Relaxed point defects in Sr4Zr3O10 (Pbca)

Each is one defect in a periodic cell, named by the atoms that it adds and removes. Nearby atoms may have rearranged, and its site needn't be the most stable one. Unless it was free, the lattice is the bulk crystal's, which may come from another functional.

One interstitial Zr atom (O160Sr64Zr49, charge +3, atomic moments summing to 0.7 μB), loosely relaxed in r2SCAN:
273
Lattice="0 11.663 0 -11.6325 5.8315 0 0 0 29.1296" pbc="T T T"
O -1.259 1.648 0.298
O -7.451 4.536 0.321
O -1.667 4.562 0.331
O -7.094 7.464 0.321
O -1.256 7.475 0.314
O -7.477 10.363 0.336
O -1.626 10.4 0.335
O -7.096 13.283 0.328
O -3.316 2.757 2.023
Sr -5.856 3.083 1.994
Sr -0.081 3.082 2.007
O -5.418 5.796 2.021
Sr -8.674 5.95 1.987
Sr -2.886 6.036 2.001
Sr -5.792 8.862 1.994
Sr -0.05 8.931 1.989
O -11.231 11.549 2.048
O -5.424 11.48 2.045
Sr -8.69 11.82 1.977
Sr -2.911 11.781 2.007
O -11.209 5.825 2.119
O -9.196 8.563 2.086
O -3.259 8.735 2.054
O -9.171 14.456 2.054
O -7.458 4.538 3.817
O -1.24 7.514 3.801
O -7.095 13.262 3.763
O -1.227 1.716 3.948
O -1.693 4.574 3.889
O -7.08 7.505 3.863
O -7.511 10.369 3.908
O -1.609 10.46 3.949
Zr -2.999 2.909 4.035
Zr -5.791 5.849 4.044
Zr -8.767 8.76 4.043
Zr -11.595 5.863 4.121
Zr -0.004 5.859 4.052
Zr -2.914 8.768 4.127
Zr -5.808 11.631 4.096
Zr -8.74 14.511 4.065
O -4.633 4.138 4.208
O -4.146 7.104 4.296
O -4.161 12.871 4.312
O -10.444 9.957 4.364
O -4.573 9.979 4.391
O -9.999 12.896 4.393
O -10.351 15.84 4.464
O -9.834 6.99 4.624
Sr -0.581 3.407 6.001
Sr -8.306 5.224 6.04
Sr -3.004 5.773 6.013
Sr -0.061 8.515 5.986
Sr -5.925 8.622 6.001
Sr -8.634 11.568 6.003
Sr -2.858 11.57 5.985
Sr -5.735 14.362 5.995
O -2.927 3.04 6.184
O -5.981 5.875 6.166
O -0.405 5.893 6.18
O -2.553 8.836 6.181
O -6.125 11.731 6.169
O -8.306 14.475 6.17
O -0.191 0.363 6.287
O -8.555 8.766 6.296
Zr -10.116 7.393 6.685
O -11.072 8.64 8.236
O -9.341 6.194 8.26
O -5.472 2.956 8.39
O -3.255 6.058 8.398
O -5.529 8.92 8.411
O -8.972 11.687 8.422
O -3.19 11.715 8.404
O -11.287 14.577 8.395
Sr -3.04 2.714 8.616
Sr -5.688 5.738 8.615
Sr -2.999 8.636 8.582
Sr -11.51 11.637 8.612
Sr -5.74 11.555 8.606
Sr -8.755 14.33 8.593
Sr -0.145 11.35 8.678
Sr -8.619 8.911 8.837
O -1.543 4.215 9.955
O -7.448 4.293 9.997
O -7.126 7.175 10.09
O -1.258 1.287 10.187
O -1.644 9.997 10.219
O -7.109 13.001 10.194
O -1.21 7.079 10.259
Zr -5.853 2.955 10.436
Zr -2.843 5.815 10.43
Zr -8.732 5.885 10.445
Zr -11.622 8.734 10.436
O -7.319 10.146 10.396
Zr -5.769 8.738 10.508
Zr -0.004 8.734 10.495
Zr -8.686 11.711 10.536
Zr -2.909 11.662 10.504
O -10.315 10.387 10.642
O -4.496 4.543 10.686
O -4.15 7.457 10.746
O -9.962 13.34 10.748
O -4.213 13.293 10.73
O -10.376 16.27 10.666
O -9.937 7.553 10.788
O -4.493 10.368 10.795
O -0.401 2.888 12.455
O -8.319 5.723 12.452
O -2.467 5.654 12.491
O -6.223 8.556 12.526
O -0.37 8.657 12.527
O -2.456 11.596 12.519
Sr -5.806 11.827 12.541
O -6.248 14.565 12.494
Sr -2.944 3.049 12.566
Sr -11.582 6.009 12.561
Sr -5.768 5.956 12.563
Sr -8.722 8.927 12.602
Sr -2.902 8.906 12.56
O -8.343 11.625 12.557
Sr -11.598 11.803 12.569
Sr -8.767 14.748 12.593
O -9.986 7.475 14.218
O -4.142 7.469 14.241
O -4.551 10.387 14.212
O -4.184 13.3 14.224
O -10.37 16.234 14.243
O -4.548 4.557 14.255
O -10.365 10.395 14.261
O -9.968 13.326 14.294
Zr -8.721 5.832 14.58
Zr -2.895 5.816 14.568
Zr -11.625 8.746 14.578
Zr -5.795 8.732 14.577
Zr -8.725 11.666 14.618
Zr -2.912 11.655 14.578
Zr -11.622 14.578 14.599
Zr -5.818 14.575 14.576
O -1.241 1.247 14.831
O -7.489 4.157 14.846
O -1.227 7.062 14.84
O -7.467 9.985 14.85
O -1.654 4.145 14.863
O -7.057 7.063 14.859
O -1.668 9.984 14.863
O -7.054 12.906 14.869
Sr -2.883 2.762 16.621
O -5.407 3.023 16.605
Sr -5.827 5.669 16.619
Sr -0.03 5.66 16.625
O -9.139 5.933 16.599
O -3.299 5.916 16.604
Sr -8.686 8.586 16.625
Sr -2.87 8.57 16.625
O -11.212 8.832 16.601
O -5.39 8.836 16.606
Sr -5.839 11.498 16.625
Sr -0.027 11.509 16.617
O -9.141 11.758 16.634
O -3.319 11.773 16.603
Sr -8.696 14.422 16.627
O -11.218 14.691 16.623
O -1.256 1.262 18.375
O -7.462 4.182 18.377
O -1.639 4.178 18.376
O -7.073 7.097 18.372
O -1.253 7.095 18.378
O -7.458 10.01 18.379
O -1.647 10.012 18.382
O -7.073 12.927 18.382
Zr -5.807 2.925 18.69
Zr -8.728 5.841 18.691
Zr -2.909 5.837 18.691
Zr -11.621 8.752 18.695
Zr -5.803 8.753 18.69
Zr -8.727 11.671 18.71
Zr -2.913 11.672 18.689
Zr -11.623 14.589 18.702
O -4.562 4.582 18.928
O -9.967 7.497 18.933
O -4.148 7.496 18.926
O -10.378 10.407 18.945
O -4.567 10.416 18.927
O -4.154 13.333 18.928
O -10.377 16.244 18.944
O -9.971 13.327 18.956
Sr -0.06 0.159 20.557
Sr -2.855 3.076 20.556
Sr -5.864 5.991 20.555
Sr -0.057 5.993 20.556
Sr -8.658 8.901 20.556
Sr -2.857 8.914 20.556
Sr -5.86 11.828 20.558
Sr -8.661 14.749 20.558
O -0.363 2.794 20.734
O -8.356 5.729 20.733
O -2.547 5.717 20.735
O -6.16 8.629 20.734
O -0.368 8.642 20.742
O -8.349 11.541 20.746
O -2.557 11.559 20.735
O -6.169 14.474 20.735
O -9.088 8.635 22.949
O -11.274 11.554 22.949
O -3.271 2.796 22.95
O -11.271 5.723 22.951
O -5.453 5.72 22.95
O -3.262 8.639 22.953
O -5.462 11.553 22.956
O -9.08 14.468 22.951
Sr -5.763 3.075 23.123
Sr -8.778 5.993 23.119
Sr -2.96 6.001 23.118
Sr -11.581 8.907 23.118
Sr -5.756 8.912 23.121
Sr -8.778 11.821 23.122
Sr -2.969 11.823 23.122
Sr -11.578 14.74 23.122
O -1.663 4.582 24.745
O -7.065 7.5 24.743
O -1.659 10.417 24.748
O -1.249 1.666 24.756
O -7.476 4.583 24.755
O -1.247 7.499 24.756
O -7.477 10.409 24.754
O -7.065 13.331 24.764
Zr -0.007 0.007 24.983
Zr -2.906 2.925 24.983
Zr -5.821 5.841 24.983
Zr -0.008 5.838 24.983
Zr -8.72 8.753 24.98
Zr -2.898 8.758 24.99
Zr -5.825 11.669 24.993
Zr -8.72 14.586 24.984
O -4.557 4.182 25.317
O -9.987 7.097 25.308
O -4.169 7.102 25.316
O -10.371 10.013 25.307
O -4.551 10.016 25.312
O -9.989 12.929 25.311
O -4.176 12.931 25.319
O -10.372 15.844 25.309
Sr -8.757 5.667 27.048
O -2.49 3.01 27.071
Sr -2.941 5.669 27.059
O -6.238 5.948 27.07
O -0.418 5.91 27.076
Sr -11.603 8.585 27.051
Sr -5.793 8.596 27.05
O -8.326 8.838 27.084
O -2.473 8.862 27.077
Sr -8.762 11.492 27.053
Sr -2.936 11.506 27.056
O -6.247 11.738 27.081
O -0.401 11.751 27.087
Sr -11.593 14.418 27.063
Sr -5.795 14.403 27.058
O -8.328 14.68 27.082
O -4.575 4.156 28.822
O -9.959 7.053 28.821
O -4.15 7.084 28.846
O -4.564 9.984 28.812
O -9.975 12.891 28.825
O -4.172 12.897 28.826
O -10.399 9.97 28.853
O -10.393 15.82 28.883
Zr -0.003 0.012 29.102
Zr -2.912 2.904 29.084
Zr -5.822 5.828 29.083
Zr -0.014 5.817 29.095
Zr -8.727 8.725 29.095
Zr -2.894 8.752 29.096
Zr -5.826 11.639 29.108
Zr -8.727 14.561 29.1

O in place of one Zr atom (O161Sr64Zr47, charge -4), loosely relaxed in r2SCAN:
272
Lattice="0 11.663 0 -11.6325 5.8315 0 0 0 29.1296" pbc="T T T"
Zr -8.685 8.774 0.005
Zr -0.029 5.829 0.055
Zr -3.007 8.659 0.077
O -1.416 1.685 0.217
O -1.7 4.598 0.179
O -7.484 4.539 0.297
O -7.023 7.524 0.272
O -7.501 10.506 0.338
O -7.053 13.297 0.348
O -1.352 7.404 0.409
O -2.144 10.271 0.743
Sr -8.889 5.915 1.819
Sr -11.511 8.366 1.819
Sr -0.151 9.207 1.899
Sr -5.863 3.098 2.026
O -5.455 5.721 2.044
Sr -2.91 5.878 2.017
Sr -8.722 11.815 2.033
O -9.181 14.582 2.043
O -3.339 2.957 2.062
O -3.533 8.332 2.127
O -9.014 8.673 2.137
Sr -5.949 8.925 2.055
O -11.229 11.487 2.08
O -5.375 11.594 2.068
Sr -2.821 11.976 2.153
O -11.231 5.878 2.332
O -7.527 4.607 3.838
O -7.105 13.349 3.825
O -1.301 1.706 3.901
O -1.711 4.64 3.946
O -1.281 7.496 3.851
O -1.682 10.385 3.945
O -7.483 10.459 3.859
O -7.072 7.527 3.968
Zr -2.935 2.966 4.139
Zr -5.849 5.835 4.096
Zr -0.003 5.813 4.087
Zr -2.967 8.694 4.07
Zr -5.818 11.68 4.095
Zr -8.786 14.601 4.097
Zr -0.014 0.008 4.244
Zr -8.752 8.756 4.194
O -4.616 4.184 4.365
O -4.575 10.025 4.386
O -10.016 12.957 4.386
O -4.176 12.961 4.388
O -4.229 7.084 4.505
O -10.337 10.082 4.523
O -10.046 7.201 4.636
O -10.368 15.89 4.591
Sr -0.131 2.814 5.991
Sr -8.643 5.647 5.982
Sr -2.862 5.72 6.001
Sr -0.146 8.55 5.957
Sr -5.829 8.574 5.988
Sr -2.934 11.464 5.987
Sr -8.651 11.566 5.963
Sr -5.882 14.448 5.969
O -2.636 3.105 6.222
O -6.192 5.853 6.216
O -0.374 5.981 6.215
O -2.644 8.787 6.211
O -8.26 8.976 6.25
O -6.135 11.826 6.192
O -8.341 14.644 6.193
O -0.53 11.883 6.321
O -5.464 3.026 8.42
O -9.087 5.94 8.408
O -3.295 5.967 8.43
O -11.263 8.897 8.413
O -5.45 8.866 8.428
O -9.078 11.796 8.413
O -3.327 11.769 8.428
O -11.284 14.678 8.404
Sr -2.98 2.738 8.547
Sr -5.772 5.651 8.549
Sr -8.777 8.594 8.529
Sr -11.571 11.517 8.541
Sr -5.801 11.49 8.536
Sr -8.787 14.418 8.529
Sr -2.972 8.582 8.559
Sr -11.586 17.334 8.559
O -1.258 1.256 10.187
O -7.496 4.154 10.198
O -1.682 4.159 10.191
O -7.059 7.073 10.197
O -1.245 7.077 10.206
O -7.497 9.986 10.2
O -1.67 10 10.198
O -7.055 12.901 10.212
Zr -0.013 2.922 10.429
Zr -8.722 5.83 10.433
Zr -2.91 5.829 10.442
Zr -5.827 8.744 10.445
Zr -0.01 8.746 10.433
Zr -8.723 11.662 10.44
Zr -2.919 11.661 10.438
Zr -5.828 14.574 10.442
O -4.568 4.575 10.779
O -9.995 7.485 10.764
O -4.17 7.492 10.793
O -10.383 10.412 10.779
O -4.568 10.405 10.793
O -9.985 13.323 10.772
O -4.169 13.326 10.79
O -10.377 16.233 10.774
O -0.423 2.82 12.52
Sr -2.934 3.098 12.514
O -8.302 5.736 12.519
O -2.478 5.724 12.525
Sr -11.605 6.016 12.51
Sr -5.791 6.015 12.517
O -6.256 8.647 12.526
O -0.424 8.65 12.521
Sr -8.761 8.93 12.507
Sr -2.934 8.935 12.517
O -8.301 11.562 12.523
O -2.479 11.567 12.523
Sr -11.605 11.851 12.517
Sr -5.793 11.851 12.519
O -6.247 14.484 12.526
Sr -8.755 14.766 12.509
O -4.574 4.598 14.249
O -9.962 7.514 14.244
O -4.148 7.51 14.241
O -4.573 10.429 14.244
O -9.962 13.346 14.245
O -4.146 13.342 14.249
O -10.39 16.261 14.245
O -10.39 10.429 14.251
Zr -5.813 2.925 14.566
Zr -8.722 5.841 14.563
Zr -2.905 5.84 14.564
Zr -11.63 8.755 14.563
Zr -5.813 8.756 14.562
Zr -8.721 11.672 14.564
Zr -2.905 11.672 14.563
Zr -11.629 14.588 14.563
O -1.235 1.25 14.877
O -7.48 4.17 14.879
O -1.666 4.165 14.881
O -7.054 7.084 14.881
O -1.235 7.082 14.876
O -7.479 10.001 14.884
O -1.666 9.997 14.876
O -7.053 12.915 14.878
Sr -2.871 2.747 16.623
O -5.377 3.028 16.603
Sr -5.834 5.66 16.609
Sr -0.021 5.66 16.61
O -9.15 5.946 16.601
O -3.326 5.95 16.604
Sr -8.691 8.578 16.611
Sr -2.865 8.582 16.619
O -11.203 8.858 16.604
O -5.371 8.866 16.597
Sr -5.833 11.498 16.611
Sr -0.025 11.498 16.616
O -9.149 11.785 16.6
O -3.32 11.774 16.607
Sr -8.695 14.416 16.611
O -11.208 14.698 16.604
O -7.453 4.186 18.33
O -7.06 7.11 18.333
O -1.238 7.098 18.342
O -7.455 10.021 18.343
O -7.058 12.938 18.34
O -1.255 1.28 18.357
O -1.636 4.195 18.355
O -1.636 10.026 18.368
Zr -5.802 2.935 18.691
Zr -8.709 5.845 18.686
Zr -2.899 5.854 18.688
Zr -11.613 8.765 18.693
Zr -5.793 8.764 18.677
Zr -8.716 11.688 18.682
Zr -2.912 11.68 18.697
Zr -11.617 14.589 18.695
O -4.563 4.605 18.921
O -9.956 7.51 18.928
O -4.121 7.531 18.914
O -10.377 10.434 18.922
O -4.576 10.444 18.918
O -9.947 13.354 18.922
O -4.135 13.355 18.928
O -10.371 16.254 18.934
Sr -8.633 8.94 20.547
Sr -0.057 0.166 20.554
Sr -2.842 3.106 20.584
Sr -5.825 6.017 20.586
Sr -0.046 5.999 20.589
Sr -2.845 8.906 20.615
Sr -5.858 11.844 20.586
Sr -8.664 14.751 20.592
O -0.346 2.839 20.718
O -8.292 5.727 20.687
O -2.548 5.756 20.72
O -6.146 8.638 20.699
O -0.364 8.607 20.71
O -8.34 11.574 20.696
O -2.558 11.554 20.724
O -6.172 14.478 20.712
O -11.116 5.601 22.773
O -3.303 2.909 22.884
O -5.465 5.783 22.93
O -8.993 8.865 22.873
O -5.473 11.501 22.91
O -11.266 11.581 22.932
O -9.052 14.389 22.906
O -3.237 8.606 22.956
Sr -8.694 5.967 23.108
Sr -11.499 8.948 23.141
Sr -5.726 8.892 23.143
Sr -8.742 11.788 23.146
Sr -5.734 3.058 23.171
Sr -2.981 6 23.191
Sr -3.004 11.785 23.163
Sr -11.541 14.67 23.153
O -1.307 1.598 24.452
O -7.397 4.503 24.641
O -1.574 10.343 24.637
O -1.615 4.549 24.694
O -7.052 7.499 24.691
O -7.069 13.266 24.68
O -1.268 7.459 24.79
O -7.455 10.423 24.77
Zr -11.612 5.853 24.85
O -9.901 7.115 24.942
Zr -2.859 2.893 24.969
Zr -5.833 5.834 25.036
Zr -8.689 8.774 24.972
Zr -11.626 11.645 25.028
Zr -5.791 11.647 25.036
Zr -8.674 14.57 24.991
Zr -2.876 8.795 25.084
O -4.233 13.002 25.143
O -4.59 9.948 25.201
O -10.326 15.805 25.202
O -4.514 4.213 25.268
O -4.162 7.097 25.331
O -10.378 9.986 25.305
O -9.964 12.897 25.263
O -0.013 0.363 26.761
O -2.507 3.005 27.01
O -6.359 5.934 27.035
O -8.334 8.825 27.046
Sr -11.537 14.357 27.032
Sr -5.719 14.354 27.048
O -8.24 14.516 27.039
Sr -2.895 5.627 27.074
Sr -9.088 5.841 27.139
O -0.37 5.938 27.08
Sr -5.797 8.544 27.064
O -2.473 8.915 27.135
Sr -8.756 11.51 27.111
O -6.24 11.76 27.07
Sr -11.58 8.539 27.3
Sr -2.042 11.512 27.821
O -10.164 15.887 28.601
O -4.198 6.965 28.702
O -4.653 4.136 28.764
O -10.342 10.068 28.849
O -4.16 12.891 28.822
O -11.626 15.912 28.824
O -4.786 9.803 28.915
O -10.011 12.95 28.854
O -9.917 7.26 28.987
Zr -2.937 2.924 29.114
Zr -5.863 5.817 29.076
Zr -5.748 11.6 29.11
Zr -8.645 14.512 29.093

O in place of one Zr atom (O161Sr64Zr47, charge -3, atomic moments summing to 0.9 μB), loosely relaxed in r2SCAN:
272
Lattice="0 11.663 0 -11.6325 5.8315 0 0 0 29.1296" pbc="T T T"
Zr 0.001 5.824 0.014
Zr -2.92 8.727 0.018
Zr -8.681 8.76 0.006
Zr -5.78 11.628 0.007
Zr -8.656 14.509 0.043
O -1.435 1.674 0.156
O -1.718 4.658 0.195
O -7.012 7.525 0.3
O -1.25 7.492 0.317
O -7.359 4.473 0.396
O -1.888 10.342 0.425
O -7.49 10.468 0.362
O -7.085 13.31 0.368
Sr -11.547 8.396 1.813
Sr -8.819 5.951 1.925
Sr -5.825 3.088 2.049
Sr -2.849 5.973 2.033
Sr -0.175 9.189 1.996
Sr -2.712 11.913 2.01
O -3.31 2.935 2.051
O -5.373 5.761 2.053
O -3.381 8.517 2.083
O -9.069 8.639 2.107
Sr -5.866 8.916 2.056
O -11.261 11.496 2.063
O -5.335 11.589 2.056
Sr -8.748 11.806 2.053
O -9.216 14.57 2.071
O -11.229 5.895 2.316
O -7.499 4.602 3.829
O -1.254 7.518 3.838
O -7.459 10.439 3.825
O -7.099 13.337 3.81
O -1.273 1.717 3.883
O -1.712 4.651 3.937
O -7.064 7.517 3.912
O -1.668 10.417 3.909
Zr -2.918 2.952 4.117
Zr -5.82 5.835 4.096
Zr -2.935 8.733 4.107
Zr -11.631 11.643 4.088
Zr -5.794 11.677 4.084
Zr -8.766 14.595 4.117
Zr -11.62 5.859 4.239
Zr -8.735 8.759 4.172
O -4.604 4.178 4.363
O -4.188 7.099 4.439
O -4.57 10.017 4.39
O -10.002 12.951 4.399
O -4.173 12.967 4.379
O -10.324 10.08 4.489
O -10.011 7.186 4.619
O -10.358 15.89 4.584
Sr -0.114 2.821 5.994
Sr -8.622 5.652 5.992
Sr -2.869 5.698 5.998
Sr -0.107 8.539 5.979
Sr -5.831 8.579 5.987
Sr -8.636 11.547 5.965
Sr -2.912 11.504 5.988
Sr -5.851 14.428 5.976
O -2.628 3.082 6.209
O -6.154 5.908 6.202
O -0.378 5.968 6.204
O -2.602 8.822 6.207
O -8.262 8.959 6.226
O -6.125 11.816 6.177
O -8.319 14.652 6.192
O -0.508 11.904 6.31
O -5.458 3.025 8.417
O -9.079 5.943 8.404
O -3.291 5.968 8.424
O -11.259 8.896 8.411
O -5.449 8.859 8.422
O -9.077 11.793 8.408
O -3.324 11.775 8.423
O -11.271 14.676 8.405
Sr -2.969 2.743 8.55
Sr -8.77 8.597 8.529
Sr -11.574 11.514 8.542
Sr -5.798 11.485 8.536
Sr -8.773 14.418 8.538
Sr -5.77 5.654 8.553
Sr -2.966 8.587 8.561
Sr -11.583 17.337 8.556
O -1.255 1.255 10.184
O -7.493 4.156 10.202
O -1.679 4.161 10.193
O -7.056 7.072 10.201
O -1.243 7.078 10.204
O -7.495 9.987 10.198
O -1.669 10 10.196
O -7.054 12.901 10.208
Zr -0.011 2.921 10.43
Zr -8.72 5.83 10.435
Zr -2.908 5.829 10.441
Zr -5.827 8.745 10.445
Zr -0.008 8.747 10.435
Zr -8.723 11.661 10.44
Zr -2.917 11.661 10.436
Zr -5.826 14.574 10.442
O -4.569 4.579 10.774
O -9.99 7.489 10.757
O -4.167 7.495 10.786
O -10.384 10.414 10.777
O -4.57 10.407 10.785
O -9.981 13.325 10.769
O -4.166 13.329 10.786
O -10.378 16.236 10.772
O -0.421 2.818 12.519
Sr -2.936 3.096 12.515
O -8.312 5.737 12.521
O -2.487 5.728 12.524
Sr -11.608 6.012 12.51
Sr -5.796 6.011 12.515
O -6.252 8.647 12.526
O -0.423 8.652 12.521
Sr -8.763 8.926 12.509
Sr -2.937 8.93 12.516
O -8.308 11.562 12.523
O -2.487 11.564 12.522
Sr -11.609 11.847 12.515
Sr -5.796 11.846 12.516
O -6.246 14.482 12.525
Sr -8.758 14.762 12.512
O -4.153 7.509 14.248
O -4.581 10.427 14.25
O -4.582 4.596 14.252
O -9.967 7.513 14.253
O -10.399 10.427 14.257
O -9.968 13.345 14.252
O -4.152 13.341 14.252
O -10.399 16.259 14.254
Zr -5.821 2.922 14.562
Zr -0.006 2.921 14.562
Zr -8.73 5.838 14.564
Zr -2.913 5.838 14.562
Zr -5.821 8.753 14.562
Zr -0.005 8.754 14.563
Zr -8.728 11.669 14.563
Zr -2.912 11.668 14.56
O -1.244 1.248 14.876
O -7.489 4.166 14.877
O -1.674 4.163 14.878
O -7.062 7.081 14.88
O -1.244 7.08 14.874
O -7.488 9.998 14.882
O -1.674 9.995 14.879
O -7.061 12.912 14.877
Sr -2.883 2.745 16.611
O -5.393 3.026 16.603
Sr -5.846 5.661 16.603
Sr -0.032 5.658 16.605
O -9.156 5.942 16.607
O -3.335 5.945 16.606
Sr -8.705 8.576 16.603
Sr -2.879 8.58 16.612
O -11.219 8.854 16.609
O -5.389 8.859 16.602
Sr -5.846 11.495 16.605
Sr -0.035 11.495 16.61
O -9.155 11.781 16.605
O -3.331 11.769 16.608
Sr -8.706 14.412 16.604
O -11.221 14.69 16.61
O -7.474 4.178 18.34
O -7.074 7.101 18.345
O -1.256 7.091 18.348
O -7.476 10.011 18.343
O -1.267 1.272 18.362
O -1.657 4.185 18.362
O -1.651 10.02 18.378
O -7.071 12.929 18.356
Zr -5.813 2.934 18.681
Zr 0 2.929 18.692
Zr -8.727 5.843 18.689
Zr -2.918 5.846 18.684
Zr -5.814 8.763 18.678
Zr -8.732 11.679 18.683
Zr -2.928 11.677 18.689
Zr -11.63 14.582 18.693
O -4.584 4.605 18.921
O -9.977 7.502 18.938
O -4.146 7.521 18.929
O -10.392 10.425 18.927
O -4.59 10.437 18.923
O -9.964 13.343 18.936
O -4.149 13.353 18.926
O -10.383 16.245 18.945
Sr -0.075 0.162 20.553
Sr -2.871 3.091 20.592
Sr -5.844 6.018 20.586
Sr -0.064 5.978 20.583
Sr -8.671 8.931 20.555
Sr -2.874 8.912 20.598
Sr -5.868 11.852 20.58
Sr -8.666 14.757 20.575
O -0.371 2.836 20.727
O -8.31 5.726 20.702
O -2.563 5.725 20.722
O -6.186 8.647 20.705
O -0.389 8.599 20.713
O -8.347 11.549 20.705
O -2.582 11.56 20.727
O -6.182 14.477 20.709
O -11.144 5.644 22.797
O -3.345 2.815 22.922
O -5.502 5.711 22.944
O -3.365 8.553 22.916
O -9.016 8.743 22.913
O -11.248 11.557 22.934
O -8.995 14.385 22.92
O -5.528 11.607 22.952
Sr -8.738 6.006 23.121
Sr -5.823 8.93 23.138
Sr -8.752 11.802 23.138
Sr -3.031 11.844 23.147
Sr -11.526 14.677 23.114
Sr -5.799 3.066 23.153
Sr -3.011 5.979 23.158
Sr -11.525 8.913 23.156
O -1.624 10.315 24.522
O -1.306 1.601 24.555
O -7.475 4.558 24.724
O -1.651 4.554 24.685
O -7.085 7.485 24.724
O -1.284 7.462 24.718
O -7.482 10.431 24.759
O -7.039 13.34 24.824
Zr -0.027 11.643 24.884
Zr -2.893 2.895 25.006
Zr -5.841 5.829 25.034
Zr -0.015 5.806 25.019
Zr -8.712 8.778 25.014
Zr -2.928 8.771 24.978
Zr -8.708 14.573 25.007
O -9.987 7.116 25.132
Zr -5.806 11.667 25.074
O -10.364 15.788 25.138
O -4.626 9.947 25.195
O -4.571 4.161 25.284
O -4.172 7.062 25.312
O -10.39 9.99 25.314
O -9.977 12.906 25.258
O -4.15 12.898 25.312
O -0.249 11.628 26.827
Sr -0.062 8.632 26.912
O -2.476 3.007 27.02
Sr -8.881 5.771 27.015
O -2.538 8.906 27.039
Sr -2.904 5.651 27.092
O -6.327 5.934 27.062
O -0.377 6.028 27.061
Sr -5.753 8.552 27.087
O -8.273 8.858 27.058
Sr -8.798 11.466 27.098
O -6.286 11.759 27.099
Sr -5.798 14.409 27.094
O -8.412 14.721 27.111
Sr -11.578 8.26 27.312
Sr -2.533 11.61 27.505
O -4.598 4.2 28.711
O -4.173 7.037 28.735
O -10.391 9.986 28.812
O -4.247 12.985 28.814
O -9.867 7.202 28.851
O -4.671 9.925 28.861
O -9.893 12.833 28.902
O -10.787 15.431 28.928
O -9.891 16.467 29.046
Zr -2.919 2.968 29.115
Zr -5.813 5.833 29.114
